Relaxed point defects in ZnGeO3 (Pnma)

Each is one defect in a periodic cell, named by the atoms that it adds and removes. Nearby atoms may have rearranged, and its site needn't be the most stable one. Unless it was free, the lattice is the bulk crystal's, which may come from another functional.

One O vacancy (Ge16O47Zn16), relaxed in HSE06:
79
Lattice="0 0 9.9805 -10.1409 0 9.9805 5.0704 -7.3062 -4.9902" pbc="T T T"
O 4.074 -6.824 -3.441
O 2.272 -5.445 -1.937
Zn 2.725 -5.565 0.013
Ge 0.038 -3.64 0.009
O 0.318 -1.795 0.578
O 1.655 -4.042 0.883
O 1.493 -6.81 0.958
O 4.056 -6.767 1.5
O -1.005 -6.848 1.55
O -0.921 -4.063 1.58
Ge 2.532 -7.302 2.469
Zn 0.174 -5.501 2.469
Ge 2.536 -3.658 2.513
Zn -0.196 -1.868 2.524
O -2.833 -5.453 3.007
O 2.212 -5.489 3.048
O 1 -3.219 3.442
O -1.514 -3.166 4.013
O -1.594 -0.369 4.082
O -0.298 -5.484 4.428
Zn -2.722 -1.844 4.932
Zn -2.34 -5.519 4.978
Zn 2.721 -5.53 4.986
Ge -0.006 -3.652 5.011
Ge 0.001 -0.014 4.992
O -4.76 -1.819 5.537
O 0.304 -1.821 5.559
O -3.454 -4.07 5.746
O -3.531 -6.853 5.906
O 1.538 -6.871 5.912
O 1.595 -4.103 5.913
O -0.968 -6.901 6.544
O -5.925 -4.019 6.599
O -0.973 -4.021 6.582
O -2.185 -1.704 6.844
Zn -4.843 -5.516 7.449
Zn 0.134 -5.47 7.45
Ge -7.562 -3.662 7.45
Ge 2.534 -7.286 7.473
Ge -2.705 -3.546 7.488
Zn -5.197 -1.986 7.509
Zn -0.216 -1.929 7.531
O -2.835 -5.549 8.014
O -4.118 -0.529 8.398
O 1.126 -3.146 8.475
O -6.392 -3.113 8.956
O -1.432 -3.106 9.035
O -6.693 -0.4 9.073
O -1.595 -0.376 9.063
O -0.286 -5.456 9.407
O -5.321 -5.426 9.405
Zn -2.337 -5.505 9.937
Zn -7.789 -1.87 9.928
Zn -2.671 -1.832 9.965
Ge -5.081 -0.022 9.958
Ge -0.003 -0.007 9.974
Ge -5.11 -3.696 10.127
O -4.736 -1.859 10.515
O -3.431 -4.031 10.791
O -3.516 -6.854 10.887
O -6.008 -4.101 11.625
O -7.298 -1.836 11.9
O -2.226 -1.801 11.911
Zn -4.859 -5.58 12.496
Ge -2.518 -3.643 12.457
Zn -5.264 -1.763 12.494
Ge -7.624 -0.017 12.459
O -4.09 -3.174 13.331
O -9.203 -0.462 13.389
O -4.096 -0.398 13.399
O -6.625 -3.222 14.05
O -6.63 -0.457 14.035
O -5.382 -5.472 14.408
Ge -5.041 -3.659 14.914
Zn -7.803 -1.84 14.936
Ge -5.083 -0.006 14.978
O -7.303 -1.827 16.882
Ge -7.609 -0.027 17.439
O -9.227 -0.392 18.329
